Relaxed surfaces of PbBa3Se4 (Pm-3m)

Miller indices refer to the conventional cell with roughly a = 6.5 Å. A slab's termination, or an adsorbate's site, needn't be the most stable one. Unless it was free, the lattice is the bulk crystal's, which may come from another functional.

A (100) slab (6 Ba, 2 Pb and 8 Se atoms), relaxed in r2SCAN+rVV10 with the first 8 atoms held:
16
Lattice="6.5006 0 0 0 6.5006 0 0 0 25.5509" pbc="T T F"
Se 0 0 11.15
Ba 3.25 0 11.15
Ba 0 3.25 11.15
Se 3.25 3.25 11.15
Pb 0 0 14.401
Se 3.25 0 14.401
Se 0 3.25 14.401
Ba 3.25 3.25 14.401
Ba 3.25 3.25 7.825
Se 3.25 0 7.986
Se 0 3.25 7.986
Pb 0 0 8.244
Se 0 0 17.388
Ba 3.25 0 17.559
Ba 0 3.25 17.559
Se 3.25 3.25 17.746

A (110) slab (9 Ba, 3 Pb and 12 Se atoms), relaxed in r2SCAN+rVV10 with the first 12 atoms held:
24
Lattice="6.5006 0 0 0 9.1932 0 0 0 29.5899" pbc="T T F"
Se 0 2.298 12.497
Ba 3.25 2.298 12.497
Se 0 6.895 12.497
Ba 3.25 6.895 12.497
Pb 0 0 14.795
Se 3.25 0 14.795
Ba 0 4.597 14.795
Se 3.25 4.597 14.795
Se 0 2.298 17.093
Ba 3.25 2.298 17.093
Se 0 6.895 17.093
Ba 3.25 6.895 17.093
Se 0 6.778 8.095
Ba 3.25 6.787 8.068
Se 3.25 9.127 10.144
Ba 0 0.031 10.212
Se 3.25 4.64 10.23
Pb 0 4.968 10.302
Pb 0 4.968 19.288
Ba 0 0.031 19.378
Se 3.25 4.64 19.36
Se 3.25 9.127 19.446
Se 0 6.778 21.494
Ba 3.25 6.787 21.522

A (310) slab (15 Ba, 5 Pb and 20 Se atoms), relaxed in r2SCAN+rVV10 with the first 12 atoms held:
40
Lattice="6.5006 0 0 0 20.5567 0 0 0 26.0784" pbc="T T F"
Se 0 5.139 12.011
Ba 3.25 5.139 12.011
Se 0 15.418 12.011
Ba 3.25 15.418 12.011
Pb 0 2.056 13.039
Se 3.25 2.056 13.039
Ba 0 12.334 13.039
Se 3.25 12.334 13.039
Se 0 9.251 14.067
Ba 3.25 9.251 14.067
Se 0 19.529 14.067
Ba 3.25 19.529 14.067
Ba 3.25 17.103 7.902
Se 0 17.102 7.977
Se 3.25 4.022 8.91
Ba 0 4.114 9.042
Se 3.25 14.304 9.035
Pb 0 14.542 9.256
Ba 3.25 11.2 9.925
Ba 3.25 1.13 10.013
Se 0 1.124 10.128
Se 0 11.107 10.055
Se 3.25 18.476 10.815
Ba 0 18.527 10.879
Se 3.25 8.262 11.02
Pb 0 8.526 11.205
Ba 0 6.106 15.064
Se 3.25 6.114 15.106
Se 3.25 16.498 15.208
Pb 0 16.704 15.288
Se 0 3.059 16.065
Ba 3.25 3.109 16.067
Ba 3.25 13.283 16.121
Se 0 13.286 16.162
Pb 0 10.578 16.779
Ba 0 0.064 17.077
Se 3.25 10.378 17.054
Se 3.25 20.552 17.19
Se 0 17.502 18.008
Ba 3.25 17.599 18.112

A (210) slab (12 Ba, 4 Pb and 16 Se atoms), relaxed in r2SCAN+rVV10 with the first 16 atoms held:
32
Lattice="6.5006 0 0 0 14.5358 0 0 0 25.9751" pbc="T T F"
Se 0 5.814 10.807
Ba 3.25 5.814 10.807
Ba 0 13.082 10.807
Se 3.25 13.082 10.807
Pb 0 2.907 12.261
Se 3.25 2.907 12.261
Se 0 10.175 12.261
Ba 3.25 10.175 12.261
Se 0 0 13.714
Ba 3.25 0 13.714
Ba 0 7.268 13.714
Se 3.25 7.268 13.714
Se 0 4.361 15.168
Ba 3.25 4.361 15.168
Pb 0 11.629 15.168
Se 3.25 11.629 15.168
Se 3.25 4.27 7.91
Ba 0 4.382 8.032
Se 0 11.43 8.033
Ba 3.25 11.408 8.011
Ba 3.25 1.559 9.439
Se 3.25 8.756 9.421
Se 0 1.611 9.607
Pb 0 9.014 9.599
Ba 0 1.39 16.594
Se 3.25 1.355 16.644
Se 0 8.649 16.624
Ba 3.25 8.629 16.645
Pb 0 5.989 17.613
Se 0 12.9 17.759
Se 3.25 5.852 17.93
Ba 3.25 13.091 17.923
